Relaxed structures from a DFT study of interstitial Hf in HfO2 (P21/c)

They can include metastable forms and reference structures, such as a clean host or a free molecule. Learned potentials proposed many of the starting structures, and made any amorphous part.

A periodic cell (Hf49O96, charge +4), relaxed in HSE06:
145
Lattice="-4.2463 10.3485 -5.2284 4.2463 10.3485 5.2284 11.134 -5.1742 -5.2284" pbc="T T T"
Hf 7.797 7.527 -8.951
O 6.284 6.367 -7.95
O 6.657 3.843 -7.747
O 6.883 8.892 -7.358
O 8.524 1.723 -7.058
O 3.401 6.833 -7.09
O 8.631 6.838 -7.021
Hf 5.058 2.767 -6.772
Hf 5.008 7.941 -6.768
Hf 0.014 7.981 -6.765
Hf 7.283 5.18 -6.35
Hf 7.32 0.242 -6.345
Hf 2.184 5.369 -6.312
Hf 2.218 10.546 -6.344
Hf 7.298 10.758 -6.336
O 9.045 -0.849 -6.058
O 9.122 9.451 -6.058
O 3.93 4.293 -6.013
O 9.036 4.286 -6.012
O -1.173 9.478 -6.029
O 3.972 9.456 -5.995
Hf 7.933 7.971 -5.548
O 5.754 1.342 -5.351
O 10.89 6.541 -5.372
O 0.68 11.664 -5.365
O 10.911 -3.833 -5.332
O 10.888 1.347 -5.349
O 0.656 6.504 -5.343
O 5.925 6.623 -5.346
O 5.757 11.709 -5.344
O 10.896 11.676 -5.328
O 6.234 3.867 -5.116
O 1.152 9.01 -5.13
O 6.312 9.053 -4.917
O 8.064 0.91 -4.472
O 8.111 6.195 -4.48
O 2.979 11.201 -4.451
O 8.121 11.258 -4.474
O 2.99 6.081 -4.446
O -2.14 11.241 -4.421
Hf 9.735 -0.153 -4.222
Hf -0.431 10.121 -4.173
Hf 9.788 15.3 -4.16
Hf 4.599 4.891 -4.127
Hf 9.808 4.965 -4.142
Hf 4.635 10.133 -4.091
Hf 9.868 10.205 -4.138
Hf 1.856 12.712 -3.752
Hf 6.873 2.377 -3.685
Hf 12.035 2.398 -3.726
Hf 1.766 7.543 -3.704
Hf 12.042 7.555 -3.714
Hf 6.882 12.734 -3.693
Hf 12.055 12.728 -3.713
O 8.576 8.564 -3.591
O 8.703 -1.71 -3.405
O 3.466 3.45 -3.402
O 8.571 3.528 -3.4
O 3.508 8.613 -3.361
O -1.637 8.66 -3.413
O -1.588 13.801 -3.382
O 3.549 13.767 -3.428
O 8.587 13.822 -3.41
Hf 6.632 7.499 -3.259
O 0.257 11.617 -2.772
O 5.325 1.234 -2.737
O 10.458 1.204 -2.742
O 0.194 6.43 -2.734
O 10.441 6.433 -2.739
O 5.332 11.563 -2.708
O 10.453 11.606 -2.73
O 5.346 16.78 -2.738
O 5.2 6.321 -2.607
O 0.808 14.312 -2.562
O 5.852 -1.267 -2.527
O 0.665 3.904 -2.465
O 5.794 3.877 -2.494
O 10.915 3.904 -2.518
O 0.683 9.104 -2.513
O 10.878 9.106 -2.542
O 5.811 14.252 -2.488
O 5.739 9.042 -2.356
O 2.51 1.699 -1.817
O 7.663 1.683 -1.846
O 12.779 1.744 -1.835
O 2.455 6.888 -1.783
O 12.745 6.908 -1.819
O 7.628 12.035 -1.831
O 2.502 12.076 -1.812
O 2.532 17.277 -1.798
O 7.641 6.829 -1.725
Hf -0.572 13.146 -1.674
Hf -0.882 7.97 -1.551
Hf -0.913 2.79 -1.517
Hf 4.212 2.769 -1.516
Hf 9.324 2.842 -1.534
Hf 9.407 7.959 -1.523
Hf 4.231 13.145 -1.507
Hf 4.106 7.969 -1.398
Hf 1.341 0.209 -1.074
Hf 1.315 5.365 -1.071
Hf 11.595 5.378 -1.096
Hf 1.337 10.556 -1.079
Hf 1.391 15.778 -1.084
Hf 6.409 5.287 -0.978
Hf 6.449 10.569 -1.03
O 8.177 9.447 -0.854
O 3.044 4.293 -0.786
O 8.148 4.272 -0.762
O 13.31 4.306 -0.815
O 3.02 9.495 -0.759
O 3.084 14.666 -0.811
O 4.874 6.505 -0.058
O 10.013 6.519 -0.121
O 4.874 11.685 -0.085
O 5.35 3.821 0.112
O 10.49 3.861 0.106
O 0.221 9.039 0.106
O 10.508 9.015 0.078
O 0.279 14.213 0.064
O 5.379 14.194 0.135
O 0.241 19.37 0.118
O 0.212 3.859 0.207
O 5.33 9.026 0.172
O 2.065 6.051 0.81
O 12.345 6.069 0.772
O 2.051 11.221 0.81
O 7.21 11.225 0.799
O 2.089 16.402 0.798
O 7.179 6.004 0.853
Hf 3.777 4.989 1.086
Hf 8.931 4.962 1.107
Hf 8.925 10.127 1.069
Hf 3.785 10.154 1.133
Hf 3.798 15.305 1.099
Hf 11.147 7.541 1.494
Hf 5.988 12.708 1.545
Hf 6.027 7.558 1.55
O 2.616 8.632 1.809
O 7.763 8.631 1.798
O 2.612 13.808 1.811
O 4.447 6.437 2.533
O 4.429 11.608 2.527
O 4.929 9.101 2.751
Hf 3.384 7.99 3.701

A periodic cell (Hf49O96, charge +3, net moment 1 μB), relaxed in HSE06:
145
Lattice="-4.2463 10.3485 -5.2284 4.2463 10.3485 5.2284 11.134 -5.1742 -5.2284" pbc="T T T"
Hf 7.756 7.571 -8.93
O 6.257 6.426 -7.917
O 6.693 3.921 -7.729
O 6.698 9.097 -7.72
O 8.553 1.697 -7.05
O 3.397 6.892 -7.04
O 8.566 6.953 -6.895
Hf 0.011 7.985 -6.771
Hf 5.095 2.8 -6.747
Hf 5.105 7.972 -6.745
Hf 2.221 10.549 -6.354
Hf 7.352 0.222 -6.302
Hf 7.291 5.334 -6.317
Hf 2.211 5.394 -6.325
Hf 7.335 10.572 -6.312
O 9.043 -0.898 -6.002
O 3.92 4.299 -6.026
O 9.029 4.264 -5.998
O 9.025 9.403 -5.985
O -1.199 9.472 -6.03
O 3.954 9.477 -6.037
O 10.866 6.413 -5.486
O 0.63 6.504 -5.362
O 0.671 11.674 -5.396
O 10.885 -3.84 -5.311
O 5.768 1.328 -5.346
O 10.898 1.305 -5.341
O 5.733 6.491 -5.296
O 5.774 11.669 -5.335
O 10.906 11.66 -5.343
O 6.246 3.846 -5.132
O 1.133 9.013 -5.141
O 6.254 8.99 -5.088
Hf 9.24 7.582 -4.934
O 2.983 11.209 -4.466
O 8.081 0.869 -4.417
O 2.93 6.034 -4.419
O 8.022 6.056 -4.409
O -2.17 11.237 -4.378
O 8.1 11.275 -4.447
Hf -0.438 10.126 -4.187
Hf 9.797 -0.205 -4.134
Hf 9.845 4.788 -4.134
Hf 4.628 4.926 -4.147
Hf 4.668 10.144 -4.149
Hf 9.834 10.324 -4.11
Hf 9.825 15.291 -4.111
Hf 1.876 12.732 -3.81
Hf 12.065 2.336 -3.7
Hf 6.877 2.361 -3.705
Hf 1.777 7.552 -3.718
Hf 12.124 7.568 -3.699
Hf 6.887 12.737 -3.677
Hf 12.078 12.747 -3.691
Hf 6.624 7.552 -3.564
O -1.632 13.863 -3.521
O 8.637 -1.726 -3.408
O 3.48 3.425 -3.433
O 8.613 3.431 -3.402
O -1.617 8.649 -3.405
O 3.502 8.627 -3.415
O 8.504 8.733 -3.419
O 3.552 13.805 -3.446
O 8.614 13.818 -3.392
O 10.262 6.63 -3.065
O 0.285 11.621 -2.854
O 5.341 16.794 -2.762
O 5.328 1.25 -2.749
O 10.47 1.277 -2.719
O 0.2 6.436 -2.741
O 5.22 6.393 -2.675
O 5.33 11.595 -2.717
O 10.479 11.678 -2.711
O 0.82 14.377 -2.624
O 5.82 -1.258 -2.522
O 0.664 3.914 -2.491
O 5.81 3.915 -2.536
O 10.928 3.979 -2.491
O 0.681 9.112 -2.517
O 5.756 9.081 -2.46
O 10.874 9.156 -2.507
O 5.811 14.274 -2.493
O 2.518 12.073 -1.863
Hf -0.655 13.177 -1.915
O 2.496 1.72 -1.799
O 7.639 1.718 -1.813
O 12.804 1.674 -1.828
O 2.469 6.922 -1.806
O 7.605 6.899 -1.841
O 12.694 6.88 -1.828
O 7.646 12.046 -1.811
O 2.534 17.237 -1.826
Hf 4.231 2.794 -1.551
Hf -0.892 2.805 -1.499
Hf 9.353 2.784 -1.511
Hf -0.873 7.957 -1.536
Hf 4.163 7.982 -1.482
Hf 9.349 8.002 -1.517
Hf 4.24 13.153 -1.526
Hf 1.332 0.222 -1.069
Hf 1.329 5.384 -1.106
Hf 6.474 5.365 -1.088
Hf 1.371 10.562 -1.136
Hf 6.445 10.576 -1.061
Hf 1.384 15.784 -1.11
Hf 11.646 5.337 -1.014
O 3.081 4.345 -0.857
O 8.189 4.302 -0.813
O 13.321 4.273 -0.756
O 3.036 9.485 -0.776
O 8.152 9.461 -0.8
O 3.02 14.617 -0.785
O 10.042 6.496 -0.2
O 4.905 6.524 -0.112
O 4.868 11.687 -0.101
O 0.242 3.83 0.118
O 5.384 3.843 0.052
O 10.5 3.836 0.119
O 0.253 8.971 0.112
O 5.339 9.03 0.134
O 10.479 9.011 0.105
O 0.092 14.07 0.105
O 5.354 14.194 0.116
O 0.252 19.357 0.122
O 12.345 6.033 0.825
O 2.107 6.076 0.764
O 7.21 6.054 0.786
O 2.067 11.246 0.764
O 7.185 11.219 0.804
O 2.073 16.395 0.785
Hf 3.844 5.038 0.996
Hf 8.935 4.982 1.072
Hf 3.797 10.147 1.111
Hf 8.914 10.138 1.077
Hf 3.814 15.323 1.081
Hf 6.036 7.572 1.519
Hf 11.165 7.56 1.518
Hf 5.998 12.718 1.535
O 7.742 8.645 1.817
O 2.595 8.669 1.844
O 2.607 13.855 1.856
O 4.45 6.473 2.493
O 4.412 11.613 2.524
O 4.932 9.112 2.738
Hf 3.377 7.975 3.688

A periodic cell (Hf49O96, charge +2), relaxed in HSE06:
145
Lattice="-4.2463 10.3485 -5.2284 4.2463 10.3485 5.2284 11.134 -5.1742 -5.2284" pbc="T T T"
Hf 7.782 7.497 -8.947
O 6.231 6.374 -7.962
O 6.665 3.856 -7.753
O 6.924 8.858 -7.401
O 8.535 1.693 -7.072
O 8.664 6.665 -7.116
O 3.409 6.859 -7.073
Hf 5.077 2.784 -6.763
Hf 0.003 7.973 -6.766
Hf 5.06 7.956 -6.749
Hf 7.317 0.228 -6.347
Hf 7.328 5.226 -6.348
Hf 2.204 5.384 -6.311
Hf 2.219 10.548 -6.33
Hf 7.328 10.692 -6.295
O 9.042 -0.864 -6.054
O 9.162 9.577 -6.07
O 9.037 4.207 -5.974
O 3.939 4.311 -6.021
O 3.945 9.447 -5.994
O -1.178 9.47 -6.04
Hf 8.008 7.898 -5.522
O 5.757 1.331 -5.352
O 10.859 6.529 -5.363
O 0.67 11.668 -5.365
O 10.908 -3.841 -5.343
O 10.892 1.336 -5.346
O 0.654 6.504 -5.346
O 5.926 6.612 -5.335
O 5.758 11.73 -5.326
O 10.903 11.691 -5.322
O 6.232 3.844 -5.112
O 1.136 9.009 -5.123
O 6.296 9.112 -5.005
O 8.072 0.899 -4.474
O -2.136 11.234 -4.466
O 2.987 6.077 -4.441
O 8.111 6.089 -4.43
O 2.976 11.214 -4.447
O 8.101 11.252 -4.42
Hf 9.75 -0.164 -4.213
Hf -0.438 10.123 -4.167
Hf 9.791 15.299 -4.154
Hf 4.639 4.917 -4.124
Hf 9.81 4.933 -4.135
Hf 4.66 10.135 -4.108
Hf 9.846 10.194 -4.144
Hf 6.882 2.372 -3.691
Hf 12.038 2.38 -3.705
Hf 1.773 7.545 -3.7
Hf 12.024 7.557 -3.716
Hf 1.833 12.716 -3.736
Hf 6.878 12.743 -3.687
Hf 12.047 12.726 -3.711
O 8.601 8.556 -3.56
O 8.705 -1.699 -3.393
O 3.482 3.459 -3.411
O 8.593 3.479 -3.388
Hf 6.675 7.525 -3.379
O 3.492 8.626 -3.372
O -1.639 8.658 -3.41
O -1.619 13.787 -3.424
O 3.535 13.782 -3.422
O 8.591 13.826 -3.408
O 0.261 11.606 -2.774
O 5.326 1.238 -2.74
O 10.471 1.169 -2.727
O 0.202 6.419 -2.736
O 10.446 6.421 -2.728
O 5.327 11.593 -2.709
O 10.453 11.609 -2.727
O 5.351 16.786 -2.737
O 5.192 6.326 -2.619
O 0.766 14.307 -2.563
O 5.838 -1.264 -2.519
O 0.671 3.903 -2.471
O 5.811 3.878 -2.495
O 10.919 3.894 -2.503
O 0.676 9.097 -2.506
O 10.888 9.096 -2.529
O 5.807 14.269 -2.487
O 5.736 9.089 -2.4
O 2.517 1.704 -1.829
O 7.661 1.675 -1.837
O 12.762 1.77 -1.81
O 2.463 6.895 -1.78
O 12.753 6.901 -1.821
O 2.512 12.071 -1.811
O 7.622 12.066 -1.808
O 2.524 17.258 -1.803
O 7.621 6.859 -1.706
Hf -0.711 13.14 -1.688
Hf -0.91 2.79 -1.523
Hf 4.225 2.78 -1.523
Hf 9.333 2.824 -1.517
Hf 9.375 7.949 -1.526
Hf -0.879 7.96 -1.544
Hf 4.231 13.149 -1.513
Hf 4.147 7.972 -1.438
Hf 1.343 0.21 -1.091
Hf 1.325 5.367 -1.073
Hf 11.59 5.385 -1.092
Hf 1.328 10.564 -1.083
Hf 6.448 10.574 -1.051
Hf 1.355 15.753 -1.085
Hf 6.418 5.325 -1.011
O 8.185 9.472 -0.853
O 3.05 4.297 -0.795
O 8.155 4.277 -0.77
O 13.309 4.315 -0.815
O 3.025 9.492 -0.774
O 3.07 14.662 -0.811
O 4.87 6.506 -0.058
O 10.011 6.52 -0.115
O 4.877 11.687 -0.091
O 5.354 3.826 0.105
O 10.493 3.874 0.117
O 0.246 9.025 0.113
O 10.504 9.013 0.091
O 0.273 14.202 0.087
O 5.377 14.197 0.13
O 0.243 19.374 0.111
O 0.21 3.848 0.189
O 5.339 9.023 0.154
O 2.067 6.039 0.817
O 12.342 6.074 0.776
O 2.049 11.225 0.802
O 7.205 11.22 0.802
O 2.09 16.402 0.791
O 7.174 6.005 0.851
Hf 3.789 4.978 1.089
Hf 8.925 4.967 1.104
Hf 3.782 10.149 1.113
Hf 8.924 10.127 1.07
Hf 3.793 15.305 1.091
Hf 11.158 7.55 1.51
Hf 6.02 7.551 1.547
Hf 6.002 12.714 1.536
O 2.616 8.632 1.807
O 7.757 8.624 1.794
O 2.611 13.806 1.809
O 4.438 6.439 2.531
O 4.435 11.607 2.513
O 4.927 9.098 2.737
Hf 3.373 7.989 3.704

A periodic cell (Hf49O96, charge +4), relaxed in DD-r2SCAN (22% exact exchange):
145
Lattice="-4.2408 10.328 -5.2028 4.2408 10.328 5.2028 11.0645 -5.164 -5.2028" pbc="T T T"
Hf 7.734 7.515 -8.91
O 6.221 6.358 -7.901
O 6.61 3.842 -7.716
O 6.832 8.881 -7.338
O 8.449 1.74 -7.005
O 3.346 6.845 -7.033
O 8.569 6.828 -6.987
Hf 5.018 2.76 -6.738
Hf 4.967 7.923 -6.733
Hf -0.004 7.962 -6.731
Hf 7.268 0.237 -6.312
Hf 7.231 5.172 -6.322
Hf 2.154 5.356 -6.28
Hf 2.19 10.522 -6.312
Hf 7.241 10.733 -6.304
O 9 -0.827 -6.042
O 3.913 4.311 -6.004
O 8.987 4.295 -5.998
O 9.064 9.436 -6.037
O -1.168 9.482 -6.021
O 3.952 9.46 -5.983
Hf 7.889 7.957 -5.518
O 10.836 -3.824 -5.299
O 5.706 1.34 -5.32
O 10.813 1.348 -5.315
O 0.63 6.494 -5.311
O 10.813 6.533 -5.342
O 5.866 6.603 -5.305
O 0.657 11.643 -5.336
O 5.707 11.684 -5.309
O 10.821 11.656 -5.3
O 6.198 3.854 -5.095
O 1.138 8.989 -5.11
O 6.27 9.03 -4.905
O 8.052 6.179 -4.451
O 8 0.885 -4.428
O 2.944 6.045 -4.401
O -2.154 11.199 -4.387
O 2.932 11.152 -4.404
O 8.058 11.218 -4.438
Hf 9.681 -0.154 -4.193
Hf -0.437 10.105 -4.154
Hf 4.573 4.889 -4.11
Hf 9.752 4.96 -4.123
Hf 4.604 10.115 -4.069
Hf 9.809 10.189 -4.115
Hf 9.732 15.274 -4.139
Hf 6.829 2.375 -3.667
Hf 11.965 2.396 -3.71
Hf 1.745 7.532 -3.684
Hf 11.972 7.545 -3.695
Hf 1.838 12.691 -3.738
Hf 6.836 12.713 -3.674
Hf 11.985 12.706 -3.696
O 8.531 8.54 -3.576
O 8.662 -1.726 -3.402
O 3.459 3.422 -3.407
O 8.533 3.506 -3.398
O -1.622 8.621 -3.416
O 3.499 8.57 -3.364
O 3.542 13.716 -3.433
O -1.577 13.758 -3.383
O 8.551 13.775 -3.412
Hf 6.585 7.482 -3.249
O 0.247 11.589 -2.759
O 5.287 1.233 -2.719
O 10.39 1.204 -2.72
O 0.18 6.414 -2.714
O 10.376 6.42 -2.722
O 5.291 11.541 -2.688
O 10.39 11.583 -2.711
O 5.306 16.746 -2.719
O 5.159 6.311 -2.587
O 0.803 14.287 -2.556
O 5.822 -1.26 -2.519
O 0.662 3.899 -2.458
O 5.768 3.878 -2.487
O 10.864 3.9 -2.511
O 0.679 9.088 -2.505
O 10.825 9.089 -2.534
O 5.783 14.229 -2.481
O 5.709 9.031 -2.352
O 2.478 1.721 -1.788
O 7.606 1.702 -1.814
O 12.698 1.759 -1.81
O 12.661 6.919 -1.79
O 7.572 12.035 -1.802
O 2.463 12.084 -1.78
O 2.497 17.269 -1.768
O 7.586 6.834 -1.704
O 2.417 6.904 -1.748
Hf -0.568 13.119 -1.668
Hf -0.911 2.782 -1.508
Hf 4.191 2.763 -1.511
Hf 9.278 2.835 -1.525
Hf 9.356 7.943 -1.515
Hf -0.88 7.952 -1.542
Hf 4.208 13.117 -1.5
Hf 4.083 7.954 -1.388
Hf 1.332 0.206 -1.071
Hf 1.304 5.352 -1.066
Hf 11.535 5.367 -1.092
Hf 1.327 10.533 -1.076
Hf 1.381 15.745 -1.082
Hf 6.376 5.276 -0.974
Hf 6.412 10.546 -1.024
O 8.146 9.448 -0.863
O 3.043 4.31 -0.804
O 8.122 4.288 -0.776
O 13.259 4.32 -0.832
O 3.026 9.51 -0.782
O 3.086 14.663 -0.829
O 4.847 6.497 -0.054
O 9.958 6.507 -0.115
O 4.843 11.666 -0.078
O 5.329 3.81 0.107
O 10.447 3.85 0.101
O 0.228 9.021 0.099
O 10.464 8.996 0.073
O 0.284 14.184 0.059
O 5.36 14.164 0.129
O 0.248 19.33 0.112
O 0.219 3.85 0.198
O 5.312 9.008 0.166
O 2.041 6.015 0.827
O 12.273 6.037 0.787
O 2.024 11.174 0.828
O 7.163 11.183 0.815
O 2.065 16.346 0.813
O 7.132 5.972 0.87
Hf 3.764 4.984 1.081
Hf 8.893 4.957 1.102
Hf 3.771 10.14 1.128
Hf 8.887 10.111 1.065
Hf 3.786 15.279 1.094
Hf 6.002 7.548 1.542
Hf 11.096 7.53 1.487
Hf 5.964 12.689 1.538
O 2.627 8.59 1.774
O 7.746 8.592 1.771
O 2.621 13.759 1.783
O 4.427 6.421 2.524
O 4.41 11.584 2.52
O 4.918 9.085 2.731
Hf 3.381 7.971 3.682

A periodic cell (Hf49O96, charge +3, net moment 1 μB), relaxed in DD-r2SCAN (22% exact exchange):
145
Lattice="-4.2408 10.328 -5.2028 4.2408 10.328 5.2028 11.0645 -5.164 -5.2028" pbc="T T T"
Hf 7.687 7.554 -8.888
O 6.191 6.409 -7.873
O 6.64 3.913 -7.694
O 6.647 9.079 -7.685
O 8.473 1.713 -6.996
O 3.341 6.898 -6.984
O 8.49 6.946 -6.861
Hf 5.048 2.792 -6.71
Hf -0.012 7.963 -6.737
Hf 5.059 7.951 -6.71
Hf 7.292 0.218 -6.269
Hf 7.232 5.318 -6.287
Hf 2.177 5.379 -6.292
Hf 2.189 10.522 -6.322
Hf 7.275 10.547 -6.279
O 8.992 -0.876 -5.989
O 3.897 4.313 -6.012
O 8.976 4.272 -5.982
O 8.967 9.393 -5.964
O -1.2 9.472 -6.019
O 3.933 9.481 -6.026
O 10.792 6.401 -5.449
O 0.643 11.651 -5.363
O 10.808 -3.83 -5.279
O 5.714 1.327 -5.313
O 10.819 1.306 -5.307
O 0.603 6.492 -5.328
O 5.682 6.478 -5.263
O 5.72 11.646 -5.301
O 10.826 11.642 -5.31
O 6.204 3.836 -5.106
O 1.117 8.99 -5.12
O 6.214 8.967 -5.064
Hf 9.173 7.57 -4.917
O 8.011 0.846 -4.373
O 2.883 5.997 -4.374
O 7.969 6.042 -4.382
O 2.933 11.157 -4.418
O 8.031 11.235 -4.407
O -2.186 11.194 -4.342
Hf -0.448 10.107 -4.167
Hf 9.735 -0.204 -4.111
Hf 9.785 4.782 -4.113
Hf 4.59 4.918 -4.122
Hf 4.633 10.125 -4.125
Hf 9.77 10.306 -4.084
Hf 9.759 15.264 -4.092
Hf 1.854 12.707 -3.791
Hf 11.989 2.333 -3.681
Hf 6.827 2.359 -3.684
Hf 1.753 7.538 -3.698
Hf 12.051 7.554 -3.679
Hf 6.837 12.715 -3.659
Hf 12.001 12.724 -3.672
Hf 6.575 7.538 -3.544
O -1.625 13.815 -3.522
O 3.54 13.751 -3.451
O 8.598 -1.746 -3.409
O 3.468 3.393 -3.435
O 8.57 3.408 -3.399
O -1.607 8.609 -3.407
O 3.491 8.58 -3.419
O 8.454 8.711 -3.402
O 8.571 13.77 -3.391
O 10.202 6.607 -3.03
O 0.272 11.587 -2.834
O 5.286 1.245 -2.728
O 10.399 1.27 -2.699
O 0.181 6.419 -2.721
O 5.179 6.377 -2.654
O 5.287 11.569 -2.697
O 10.409 11.65 -2.69
O 5.298 16.757 -2.74
O 0.81 14.346 -2.612
O 5.787 -1.254 -2.513
O 0.658 3.907 -2.483
O 5.777 3.91 -2.524
O 10.874 3.967 -2.486
O 0.674 9.092 -2.509
O 10.819 9.135 -2.499
O 5.778 14.248 -2.484
O 5.72 9.066 -2.448
Hf -0.659 13.145 -1.906
O 2.461 1.738 -1.769
O 7.577 1.737 -1.778
O 12.719 1.687 -1.801
O 2.431 6.931 -1.774
O 7.549 6.9 -1.815
O 12.615 6.887 -1.801
O 7.585 12.042 -1.781
O 2.48 12.074 -1.833
O 2.496 17.221 -1.794
Hf -0.893 2.797 -1.49
Hf 4.204 2.784 -1.54
Hf 9.301 2.776 -1.5
Hf -0.874 7.937 -1.528
Hf 4.137 7.962 -1.47
Hf 9.297 7.984 -1.504
Hf 4.213 13.124 -1.517
Hf 1.318 0.217 -1.064
Hf 6.435 5.35 -1.081
Hf 1.316 5.369 -1.099
Hf 1.357 10.536 -1.131
Hf 6.405 10.551 -1.052
Hf 1.364 15.745 -1.099
Hf 11.577 5.329 -1.018
O 3.076 4.358 -0.873
O 8.159 4.316 -0.826
O 13.262 4.287 -0.774
O 3.036 9.491 -0.795
O 8.119 9.461 -0.806
O 3.017 14.61 -0.799
O 9.982 6.485 -0.189
O 4.873 6.513 -0.105
O 4.834 11.667 -0.094
O 0.244 3.822 0.113
O 5.359 3.831 0.051
O 10.452 3.825 0.112
O 0.257 8.955 0.106
O 5.316 9.009 0.132
O 10.432 8.991 0.102
O 0.097 14.046 0.103
O 5.333 14.163 0.111
O 0.252 19.318 0.118
O 2.08 6.04 0.78
O 7.16 6.019 0.804
O 12.267 6.002 0.836
O 2.042 11.201 0.781
O 7.133 11.174 0.823
O 2.044 16.337 0.804
Hf 3.825 5.028 0.995
Hf 8.893 4.974 1.068
Hf 3.78 10.13 1.107
Hf 8.871 10.12 1.077
Hf 3.797 15.295 1.078
Hf 11.11 7.547 1.511
Hf 6.006 7.557 1.515
Hf 5.969 12.696 1.529
O 2.599 8.629 1.814
O 7.721 8.604 1.792
O 2.615 13.803 1.829
O 4.424 6.452 2.488
O 4.39 11.586 2.519
O 4.918 9.092 2.722
Hf 3.368 7.957 3.673

A periodic cell (Hf49O96, charge +2), relaxed in DD-r2SCAN (22% exact exchange):
145
Lattice="-4.2408 10.328 -5.2028 4.2408 10.328 5.2028 11.0645 -5.164 -5.2028" pbc="T T T"
Hf 7.723 7.488 -8.907
O 6.174 6.358 -7.911
O 6.618 3.844 -7.715
O 6.849 8.86 -7.379
O 8.569 6.68 -7.068
O 8.458 1.709 -7.018
O 3.352 6.865 -7.019
Hf 5.03 2.769 -6.73
Hf 5.005 7.944 -6.711
Hf -0.016 7.955 -6.73
Hf 7.264 0.223 -6.315
Hf 7.26 5.197 -6.319
Hf 2.171 5.368 -6.278
Hf 2.184 10.529 -6.297
Hf 7.258 10.693 -6.268
O 9.06 9.605 -6.065
O 8.995 -0.845 -6.035
O 8.986 4.226 -5.975
O 3.92 4.323 -6.008
O -1.174 9.472 -6.028
O 3.919 9.456 -5.98
Hf 7.952 7.914 -5.522
O 10.833 -3.831 -5.309
O 5.709 1.331 -5.32
O 10.815 1.33 -5.313
O 0.629 6.493 -5.312
O 10.852 6.471 -5.333
O 5.866 6.591 -5.31
O 0.64 11.649 -5.332
O 5.695 11.72 -5.291
O 10.827 11.669 -5.295
O 6.195 3.834 -5.09
O 1.124 8.989 -5.102
O 6.243 9.109 -4.969
O 8.008 0.876 -4.429
O 2.945 6.043 -4.4
O 8.07 6.091 -4.431
O -2.153 11.188 -4.423
O 2.924 11.174 -4.402
O 8.033 11.23 -4.384
Hf 9.695 -0.167 -4.182
Hf 4.606 4.911 -4.105
Hf 9.759 4.937 -4.126
Hf -0.442 10.105 -4.142
Hf 4.616 10.127 -4.078
Hf 9.782 10.178 -4.127
Hf 9.731 15.275 -4.133
Hf 6.84 2.368 -3.671
Hf 11.968 2.382 -3.692
Hf 1.751 7.532 -3.68
Hf 11.962 7.535 -3.702
Hf 1.802 12.699 -3.71
Hf 6.828 12.726 -3.668
Hf 11.978 12.699 -3.695
O 8.543 8.555 -3.543
O 8.656 -1.716 -3.389
O 3.469 3.436 -3.409
O 8.55 3.467 -3.394
Hf 6.636 7.521 -3.358
O -1.625 8.617 -3.412
O 3.483 8.584 -3.373
O -1.602 13.733 -3.406
O 3.523 13.735 -3.421
O 8.551 13.784 -3.405
O 0.251 11.565 -2.751
O 5.286 1.237 -2.719
O 10.395 1.182 -2.71
O 0.188 6.402 -2.716
O 10.38 6.416 -2.719
O 5.287 11.568 -2.686
O 10.385 11.583 -2.71
O 5.309 16.751 -2.718
O 5.164 6.32 -2.608
O 5.806 -1.257 -2.509
O 0.667 3.897 -2.461
O 5.78 3.879 -2.486
O 10.864 3.9 -2.501
O 0.677 9.069 -2.499
O 10.834 9.082 -2.523
O 5.777 14.245 -2.477
O 0.77 14.287 -2.544
O 5.702 9.071 -2.383
O 2.487 1.722 -1.797
O 7.603 1.698 -1.809
O 12.665 1.811 -1.779
O 12.668 6.911 -1.793
O 2.483 12.069 -1.78
O 7.563 12.061 -1.779
O 2.492 17.241 -1.774
O 2.433 6.898 -1.75
O 7.577 6.857 -1.699
Hf -0.699 13.092 -1.63
Hf -0.908 2.782 -1.513
Hf 4.201 2.774 -1.512
Hf 9.283 2.827 -1.515
Hf -0.875 7.936 -1.536
Hf 9.332 7.939 -1.521
Hf 4.207 13.121 -1.502
Hf 4.125 7.947 -1.423
Hf 1.334 0.205 -1.083
Hf 1.314 5.351 -1.062
Hf 11.528 5.375 -1.09
Hf 1.335 10.528 -1.083
Hf 1.343 15.717 -1.084
Hf 6.381 5.313 -1.006
Hf 6.412 10.548 -1.04
O 8.153 9.468 -0.857
O 3.044 4.305 -0.799
O 8.124 4.292 -0.782
O 13.259 4.335 -0.831
O 3.041 9.49 -0.783
O 3.069 14.653 -0.821
O 4.841 6.491 -0.053
O 9.955 6.511 -0.112
O 4.852 11.665 -0.082
O 5.333 3.817 0.105
O 10.45 3.87 0.11
O 0.251 8.991 0.102
O 10.46 8.995 0.087
O 0.268 14.168 0.085
O 5.358 14.166 0.127
O 0.246 19.332 0.11
O 0.216 3.838 0.183
O 5.331 9 0.154
O 2.04 6.001 0.842
O 12.27 6.045 0.79
O 2.052 11.178 0.826
O 7.161 11.18 0.82
O 2.065 16.343 0.81
O 7.132 5.98 0.861
Hf 3.769 4.959 1.101
Hf 8.884 4.961 1.1
Hf 3.778 10.129 1.114
Hf 8.884 10.109 1.07
Hf 3.779 15.276 1.088
Hf 5.993 7.537 1.542
Hf 11.102 7.537 1.502
Hf 5.976 12.693 1.533
O 2.629 8.588 1.776
O 7.738 8.587 1.772
O 2.62 13.757 1.785
O 4.413 6.426 2.525
O 4.42 11.582 2.511
O 4.918 9.08 2.725
Hf 3.366 7.971 3.687
